Relaxed structures: NiCo2Te4

One point defect at a time was put into NiCo2Te4: Ni vacancy; Co-on-Ni antisite; Ni interstitial. The perfect cell has 28 atoms. Its lattice was held, and the atoms relaxed.

A neutral Ni vacancy in NiCo2Te4 (I41/amd), 28-atom cell, relaxed in r2SCAN:
{"group": "P-4m2", "cell": {"a": 7.459, "c": 10.548}, "sites": [["Co", "4j", 0, 0.2517, 0.1256], ["Co", "4k", 0.2483, 0.5, 0.3738], ["Ni", "1b", 0.5, 0.5, 0], ["Ni", "2g", 0, 0.5, 0.7498], ["Te", "4j", 0, 0.2323, 0.8834], ["Te", "4j", 0, 0.2702, 0.3653], ["Te", "4k", 0.2324, 0.5, 0.1338], ["Te", "4k", 0.2674, 0.5, 0.6162]]}

A neutral Ni vacancy in NiCo2Te4 (I41/amd), 28-atom cell, relaxed in PBEsol (doubtful: it relaxed to a cell whose proportions differ from the given one's by over 8%):
{"group": "C222", "cell": {"a": 10.429, "b": 10.431, "c": 10.431}, "sites": [["Co", "8l", 0.1255, 0.1255, 0.6266], ["Co", "8l", 0.1265, 0.3735, 0.8744], ["Ni", "2c", 0, 0.5, 0.5], ["Ni", "4k", 0.25, 0.25, 0.25], ["Te", "8l", 0.1157, 0.3843, 0.1165], ["Te", "8l", 0.1161, 0.1161, 0.3844], ["Te", "8l", 0.1332, 0.1332, 0.8677], ["Te", "8l", 0.1341, 0.3659, 0.6345]]}

A neutral Co-on-Ni antisite in NiCo2Te4 (I41/amd), 28-atom cell, relaxed in r2SCAN:
{"group": "P-4m2", "cell": {"a": 7.459, "c": 10.548}, "sites": [["Co", "1d", 0, 0, 0.5], ["Co", "4j", 0, 0.2498, 0.1248], ["Co", "4k", 0.2503, 0.5, 0.3751], ["Ni", "1b", 0.5, 0.5, 0], ["Ni", "2g", 0, 0.5, 0.7503], ["Te", "4j", 0, 0.2326, 0.8838], ["Te", "4j", 0, 0.2637, 0.368], ["Te", "4k", 0.2326, 0.5, 0.134], ["Te", "4k", 0.2677, 0.5, 0.6162]]}

A neutral Co-on-Ni antisite in NiCo2Te4 (I41/amd), 28-atom cell, relaxed in PBEsol (doubtful: it relaxed to a cell whose proportions differ from the given one's by over 8%):
{"group": "C222", "cell": {"a": 10.429, "b": 10.431, "c": 10.431}, "sites": [["Co", "2a", 0, 0, 0], ["Co", "8l", 0.1251, 0.3749, 0.8748], ["Co", "8l", 0.1251, 0.1251, 0.625], ["Ni", "2c", 0, 0.5, 0.5], ["Ni", "4k", 0.25, 0.25, 0.2503], ["Te", "8l", 0.1161, 0.1161, 0.3838], ["Te", "8l", 0.1162, 0.3839, 0.1159], ["Te", "8l", 0.1319, 0.1319, 0.8682], ["Te", "8l", 0.1338, 0.3662, 0.6342]]}

A neutral Ni interstitial in NiCo2Te4 (I41/amd), 28-atom cell, relaxed in r2SCAN:
29
Lattice="5.274 0 5.274 5.274 0 -5.274 0 10.5481 0" pbc="T T T"
Te 4.045 1.22 -3.947
Co 4.021 9.246 -3.923
Te 3.906 6.737 -3.809
Ni 2.686 2.684 -2.588
Te 6.734 1.431 -1.363
Te 1.465 6.737 -1.368
Te 3.913 9.165 -1.361
Co 6.622 3.988 -1.251
Co 3.999 6.629 -1.275
Co 1.35 9.246 -1.253
Te 1.327 1.22 -1.229
Te 4.097 4.09 -1.177
Te 6.53 6.549 -1.159
Ni 5.323 0.027 0.049
Ni 0.049 2.859 0.049
Ni 0.049 5.356 0.049
Co 4.023 3.988 1.348
Te 6.548 4.09 1.274
Te 4.115 6.549 1.256
Te 1.285 9.323 1.285
Co 1.388 1.283 1.388
Co 6.646 6.629 1.372
Te 3.911 1.431 1.46
Te 1.515 4.05 1.515
Te 6.733 9.165 1.459
Ni 2.686 7.911 2.686
Te 3.856 4.05 3.856
Co 3.983 1.283 3.983
Te 4.086 9.323 4.086

A neutral Ni interstitial in NiCo2Te4 (I41/amd), 28-atom cell, relaxed in PBEsol (doubtful: it relaxed to a cell whose proportions differ from the given one's by over 8%):
29
Lattice="5.2143 0 5.2156 5.2143 0 -5.2156 0 10.4312 0" pbc="T T T"
Te 4 1.194 -3.905
Co 3.976 9.142 -3.881
Te 3.86 6.661 -3.764
Ni 2.655 2.65 -2.56
Te 1.45 6.661 -1.355
Te 6.658 1.423 -1.348
Co 3.952 6.553 -1.262
Te 3.866 9.059 -1.349
Te 1.311 1.194 -1.214
Co 6.543 3.945 -1.233
Te 4.05 4.044 -1.165
Co 1.334 9.142 -1.238
Te 6.451 6.476 -1.14
Ni 5.262 0.025 0.048
Ni 0.048 2.839 0.048
Ni 0.048 5.305 0.048
Te 4.074 6.476 1.237
Co 3.982 3.945 1.329
Te 6.475 4.044 1.261
Te 1.27 9.221 1.27
Co 1.371 1.274 1.372
Te 3.867 1.423 1.444
Co 6.573 6.553 1.359
Te 6.659 9.059 1.445
Te 1.508 4.009 1.509
Ni 2.655 7.818 2.656
Te 3.802 4.009 3.803
Co 3.939 1.274 3.94
Te 4.04 9.221 4.042
